Relaxed structures: Nb2Si

Films of Nb2Si with (100) faces were cut to different thicknesses. Each has the bulk's composition, and bare surfaces. The in-plane lattice was held at the bulk's, and all atoms relaxed.

Nb2Si (I4/mcm), relaxed in r2SCAN+SOC:
{"group": "I4/mcm", "cell": {"a": 6.185, "c": 5.114}, "sites": [["Nb", "8h", 0.1636, 0.3364, 0.5], ["Si", "4a", 0, 0, 0.25]]}

The (100) surface of Nb2Si (I4/mcm), 6.1 Å film, relaxed in r2SCAN:
12
Lattice="6.1848 0 0 0 5.1134 0 0 0 18.0618" pbc="T T F"
Nb 5.295 0 6.729
Nb 0.89 2.557 6.729
Si 3.092 1.278 7.36
Si 3.092 3.835 7.36
Nb 0.912 0 8.527
Nb 5.273 2.557 8.527
Nb 4.005 0 9.535
Nb 2.18 2.557 9.535
Si 0 1.278 10.701
Si 0 3.835 10.701
Nb 2.202 0 11.333
Nb 3.983 2.557 11.333

The (100) surface of Nb2Si (I4/mcm), 6.1 Å film, relaxed in PBEsol:
12
Lattice="6.1313 0 0 0 5.1042 0 0 0 18.0618" pbc="T T F"
Nb 5.286 0 6.787
Nb 0.845 2.552 6.787
Si 3.066 1.276 7.321
Si 3.066 3.828 7.321
Nb 0.938 0 8.59
Nb 5.193 2.552 8.59
Nb 4.003 0 9.472
Nb 2.128 2.552 9.472
Si 0 1.276 10.741
Si 0 3.828 10.741
Nb 2.22 0 11.275
Nb 3.911 2.552 11.275

The (100) surface of Nb2Si (I4/mcm), 6.1 Å film, relaxed in r2SCAN+SOC:
12
Lattice="6.1848 0 0 0 5.1139 0 0 0 18.0618" pbc="T T F"
Nb 5.296 0 6.732
Nb 0.889 2.557 6.732
Si 3.092 1.278 7.357
Si 3.092 3.835 7.357
Nb 0.915 0 8.531
Nb 5.269 2.557 8.531
Nb 4.008 0 9.53
Nb 2.177 2.557 9.53
Si 0 1.278 10.704
Si 0 3.835 10.704
Nb 2.204 0 11.33
Nb 3.981 2.557 11.33

The (100) surface of Nb2Si (I4/mcm), 9.2 Å film, relaxed in r2SCAN:
18
Lattice="6.1848 0 0 0 5.1134 0 0 0 21.1274" pbc="T T F"
Nb 5.28 0 6.794
Nb 0.905 2.557 6.794
Si 3.092 1.278 7.273
Si 3.092 3.835 7.273
Nb 1.046 0 8.48
Nb 5.139 2.557 8.48
Nb 4.001 0 9.466
Nb 2.184 2.557 9.466
Si 0 1.278 10.564
Si 0 3.835 10.564
Nb 2.184 0 11.661
Nb 4.001 2.557 11.661
Nb 5.139 0 12.647
Nb 1.046 2.557 12.647
Si 3.092 1.278 13.854
Si 3.092 3.835 13.854
Nb 0.905 0 14.334
Nb 5.28 2.557 14.334

The (100) surface of Nb2Si (I4/mcm), 9.2 Å film, relaxed in PBEsol:
18
Lattice="6.1313 0 0 0 5.1042 0 0 0 21.1274" pbc="T T F"
Nb 5.254 0 6.825
Nb 0.877 2.552 6.825
Si 3.066 1.276 7.286
Si 3.066 3.828 7.286
Nb 1.043 0 8.504
Nb 5.088 2.552 8.504
Nb 3.96 0 9.479
Nb 2.171 2.552 9.479
Si 0 1.276 10.564
Si 0 3.828 10.564
Nb 2.171 0 11.649
Nb 3.96 2.552 11.649
Nb 5.088 0 12.624
Nb 1.043 2.552 12.624
Si 3.066 1.276 13.841
Si 3.066 3.828 13.841
Nb 0.877 0 14.303
Nb 5.254 2.552 14.303

The (100) surface of Nb2Si (I4/mcm), 9.2 Å film, relaxed in r2SCAN+SOC:
18
Lattice="6.1848 0 0 0 5.1139 0 0 0 21.1274" pbc="T T F"
Nb 5.279 0 6.793
Nb 0.905 2.557 6.793
Si 3.092 1.278 7.274
Si 3.092 3.835 7.274
Nb 1.046 0 8.48
Nb 5.139 2.557 8.48
Nb 4.001 0 9.467
Nb 2.183 2.557 9.467
Si 0 1.278 10.564
Si 0 3.835 10.564
Nb 2.183 0 11.661
Nb 4.001 2.557 11.661
Nb 5.139 0 12.647
Nb 1.046 2.557 12.647
Si 3.092 1.278 13.854
Si 3.092 3.835 13.854
Nb 0.905 0 14.335
Nb 5.279 2.557 14.335

The (100) surface of Nb2Si (I4/mcm), 12.3 Å film, relaxed in r2SCAN:
24
Lattice="6.1848 0 0 0 5.1134 0 0 0 24.193" pbc="T T F"
Nb 5.275 0 6.794
Nb 0.91 2.557 6.794
Si 3.092 1.278 7.242
Si 3.092 3.835 7.242
Nb 1.055 0 8.472
Nb 5.13 2.557 8.472
Nb 4.02 0 9.428
Nb 2.165 2.557 9.428
Si 0 1.278 10.542
Si 0 3.835 10.542
Nb 2.111 0 11.554
Nb 4.073 2.557 11.554
Nb 5.204 0 12.639
Nb 0.981 2.557 12.639
Si 3.092 1.278 13.651
Si 3.092 3.835 13.651
Nb 0.928 0 14.765
Nb 5.257 2.557 14.765
Nb 4.147 0 15.721
Nb 2.037 2.557 15.721
Si 0 1.278 16.951
Si 0 3.835 16.951
Nb 2.182 0 17.399
Nb 4.002 2.557 17.399

The (100) surface of Nb2Si (I4/mcm), 12.3 Å film, relaxed in PBEsol:
24
Lattice="6.1313 0 0 0 5.1042 0 0 0 24.193" pbc="T T F"
Nb 5.247 0 6.839
Nb 0.884 2.552 6.839
Si 3.066 1.276 7.273
Si 3.066 3.828 7.273
Nb 1.049 0 8.507
Nb 5.082 2.552 8.507
Nb 3.978 0 9.461
Nb 2.153 2.552 9.461
Si 0 1.276 10.557
Si 0 3.828 10.557
Nb 2.097 0 11.552
Nb 4.034 2.552 11.552
Nb 5.162 0 12.641
Nb 0.969 2.552 12.641
Si 3.066 1.276 13.636
Si 3.066 3.828 13.636
Nb 0.912 0 14.733
Nb 5.219 2.552 14.733
Nb 4.114 0 15.686
Nb 2.017 2.552 15.686
Si 0 1.276 16.92
Si 0 3.828 16.92
Nb 2.182 0 17.354
Nb 3.95 2.552 17.354

The (100) surface of Nb2Si (I4/mcm), 12.3 Å film, relaxed in r2SCAN+SOC:
24
Lattice="6.1848 0 0 0 5.1139 0 0 0 24.193" pbc="T T F"
Nb 5.274 0 6.793
Nb 0.911 2.557 6.793
Si 3.092 1.278 7.245
Si 3.092 3.835 7.245
Nb 1.054 0 8.473
Nb 5.131 2.557 8.473
Nb 4.021 0 9.431
Nb 2.163 2.557 9.431
Si 0 1.278 10.542
Si 0 3.835 10.542
Nb 2.111 0 11.554
Nb 4.074 2.557 11.554
Nb 5.203 0 12.639
Nb 0.982 2.557 12.639
Si 3.092 1.278 13.651
Si 3.092 3.835 13.651
Nb 0.929 0 14.763
Nb 5.256 2.557 14.763
Nb 4.146 0 15.72
Nb 2.039 2.557 15.72
Si 0 1.278 16.948
Si 0 3.835 16.948
Nb 2.182 0 17.4
Nb 4.003 2.557 17.4
